Relaxed surfaces of FeRh6B3 (Cm)

Miller indices refer to the conventional cell with roughly a = 13.0 Å, b = 7.5 Å, c = 4.8 Å, beta = 90.2°. A slab's termination, or an adsorbate's site, needn't be the most stable one. Unless it was free, the lattice is the bulk crystal's, which may come from another functional.

A (100) slab (12 B, 4 Fe and 24 Rh atoms, net moment 19.9 μB), relaxed in r2SCAN with the first 16 atoms held:
40
Lattice="4.7494 0 0 0 7.45 0 0 0 26.0123" pbc="T T F"
B 3.396 0 10.583
Rh 0.055 3.725 10.768
Rh 1.441 0 11.269
B 1.112 2.126 11.697
B 1.112 5.324 11.697
Rh 3.935 1.4 12.1
Rh 3.935 6.05 12.1
Rh 2.3 3.725 12.393
Rh 4.654 3.725 13.619
Rh 1.499 1.398 13.757
Rh 1.499 6.052 13.757
B 3.42 2.07 14.127
B 3.42 5.38 14.127
Rh 3.95 0 14.583
Rh 2.362 3.725 15.107
B 1.136 0 15.383
Rh 4.69 0 7.274
Rh 1.493 2.296 7.453
Rh 1.493 5.154 7.453
B 3.442 1.654 7.664
B 3.442 5.796 7.664
Rh 3.856 3.725 8.157
Rh 2.396 0 8.612
B 1.106 3.725 8.889
Fe 0.046 1.332 9.45
Fe 0.046 6.118 9.45
Rh 2.394 2.288 9.987
Rh 2.394 5.162 9.987
Fe 0.05 2.398 15.881
Fe 0.05 5.052 15.881
Rh 2.388 1.411 16.388
Rh 2.388 6.039 16.388
B 3.424 3.725 17.04
Rh 0.083 0 17.26
Rh 1.438 3.725 17.716
B 1.2 1.604 18.183
B 1.2 5.846 18.183
Rh 3.983 2.301 18.39
Rh 3.983 5.149 18.39
Rh 2.357 0 18.76

A (110) slab (12 B, 4 Fe and 24 Rh atoms, net moment 19.6 μB), relaxed in r2SCAN with the first 16 atoms held:
40
Lattice="4.7494 0 0 0.0183 7.4479 0 0 0 26.1427" pbc="T T F"
B 1.112 3.014 10.657
Rh 2.362 6.767 10.978
Rh 3.935 3 11.487
B 3.396 0.987 11.942
B 3.42 5.091 11.921
Rh 1.441 1.581 12.285
Rh 1.499 4.434 12.319
Fe 0.046 6.784 12.521
Rh 2.394 6.738 13.621
Rh 3.935 1.599 13.913
Rh 3.95 4.451 13.942
B 1.112 0.888 14.339
B 1.136 5.143 14.342
Rh 1.499 3.036 14.739
Rh 0.073 6.732 15.26
B 3.42 3.02 15.507
Rh 2.337 3.014 7.291
Rh 4.004 5.325 7.605
Rh 3.962 0.704 7.694
B 1.192 4.638 7.841
B 1.183 1.418 7.856
Rh 1.476 6.782 8.311
Rh 0.052 3.021 8.784
B 3.451 6.692 9.028
Rh 2.315 4.421 9.626
Rh 2.356 1.614 9.668
Fe 0.022 0.651 10.229
Rh 4.68 5.454 10.272
Rh 2.332 0.69 16.043
Rh 2.419 5.281 16.07
Rh 4.689 1.718 16.623
Fe 0.085 4.375 16.632
B 1.143 6.756 17.17
Rh 2.503 3.044 17.579
Rh 3.903 6.725 17.867
B 3.421 1.306 18.292
B 3.414 4.774 18.364
Rh 1.479 0.749 18.639
Rh 1.455 5.316 18.637
Fe 0.12 3.145 18.724

A (001) slab (18 B, 6 Fe and 36 Rh atoms, net moment 29.7 μB), relaxed in r2SCAN with the first 20 atoms held:
60
Lattice="7.4479 0 0 -3.7219 6.4513 0 0 0 27.5697" pbc="T T F"
B -0.682 2.305 11.934
B -2.715 5.87 11.919
B 1.389 5.89 11.934
Rh -2.101 3.898 12.454
Rh 0.75 3.868 12.462
Rh -0.7 6.324 12.454
Rh 5.502 1.124 13.169
Fe 0.688 1.136 13.304
Rh 3.033 2.55 13.327
Fe 3.086 5.288 13.304
B 3.04 0.699 14.382
B 1.447 3.466 14.396
B 4.64 3.469 14.382
Rh -2.114 5.523 14.712
Rh -0.659 3.068 14.763
Rh 0.739 5.489 14.763
Rh 6.796 0.376 15.622
Rh 4.446 1.734 15.568
Rh 1.623 1.722 15.65
Rh 3.045 4.185 15.65
B -0.732 2.548 7.615
B 1.153 5.812 7.615
Rh 3.001 0.105 7.726
Rh 0.84 3.817 7.733
Rh 5.134 3.799 7.726
B -2.539 5.768 7.651
Rh 5.487 1.133 8.412
Fe 0.648 1.179 8.514
Fe 3.028 5.301 8.514
Rh 2.981 2.58 8.644
B 3.032 0.713 9.704
B 1.414 3.485 9.699
B 4.623 3.469 9.704
Rh -2.158 5.548 9.896
Rh -0.688 3.06 10.005
Rh 0.731 5.518 10.005
Rh 6.776 0.388 10.852
Rh 1.586 1.716 10.914
Rh 4.438 1.739 10.851
Rh 3.032 4.22 10.914
B -0.657 2.296 16.686
B -2.702 5.862 16.673
B 1.409 5.873 16.686
Rh -2.104 3.885 17.212
Rh 0.768 3.858 17.226
Rh -0.69 6.332 17.212
Rh 5.519 1.114 17.912
Rh 3.072 2.527 18.049
Fe 0.724 1.116 18.056
Fe 3.121 5.267 18.056
B 3.072 0.667 19.206
B 1.489 3.442 19.205
B 4.684 3.457 19.206
Rh -0.621 3.048 19.402
Rh -2.078 5.502 19.428
Rh 0.776 5.466 19.402
Rh 6.801 0.374 20.089
Rh 1.674 1.707 20.324
Rh 4.504 1.7 20.294
Rh 3.084 4.148 20.324

A (20-1) slab (18 B, 6 Fe and 36 Rh atoms, net moment 30.5 μB), relaxed in r2SCAN with the first 24 atoms held:
60
Lattice="7.45 0 0 -3.725 7.9987 0 0 0 26.0154" pbc="T T F"
B 3.725 6.279 11
Rh 0 4.172 11.186
Rh 2.327 2.598 11.348
Rh 5.123 2.598 11.348
Fe 1.328 0.016 11.439
Fe 6.122 0.016 11.439
B 3.725 1.073 12.017
Rh 0 6.963 12.245
Rh -2.325 5.376 12.331
Rh 2.325 5.376 12.331
Rh 0 2.02 12.842
B 1.655 3.436 13.115
B 5.795 3.436 13.115
Rh 2.303 0.994 13.634
Rh 5.147 0.994 13.634
B -1.599 6.84 13.646
B 1.599 6.84 13.646
Rh 3.725 7.379 13.659
Rh 3.725 3.382 13.813
Rh 0 4.575 13.81
B 0 1.09 14.829
Rh 0 6.981 15.016
Rh -2.327 5.407 15.177
Rh 2.327 5.407 15.177
B 3.725 3.603 7.596
Rh -1.413 7.619 7.565
Rh 1.413 7.619 7.565
Fe -2.372 5.254 7.703
Fe 2.372 5.254 7.703
B 0 6.302 8.132
Rh 0 4.247 8.38
Rh 2.277 2.574 8.503
Rh 5.173 2.574 8.503
Rh 3.725 7.205 9.057
B 1.651 0.601 9.213
B 5.799 0.601 9.213
B -1.572 3.991 9.824
B 1.572 3.991 9.824
Rh 3.725 4.53 9.843
Rh -1.429 6.169 9.844
Rh 1.429 6.169 9.844
Rh 0 1.786 9.886
Rh 3.725 0.564 9.981
Fe 1.355 2.815 15.248
Fe 6.095 2.815 15.248
B 3.725 3.838 15.89
Rh 3.725 1.712 15.984
Rh 1.389 0.187 16.232
Rh 6.061 0.187 16.232
Rh 0 4.808 16.627
B -1.579 6.127 17.07
B 1.579 6.127 17.07
Rh 0 2.261 17.32
Rh 3.725 6.15 17.286
B 2.13 1.68 17.431
B 5.32 1.68 17.431
Rh 2.313 3.839 17.434
Rh 5.137 3.839 17.434
Rh 0 7.363 17.595
Rh 3.725 1.723 18.694
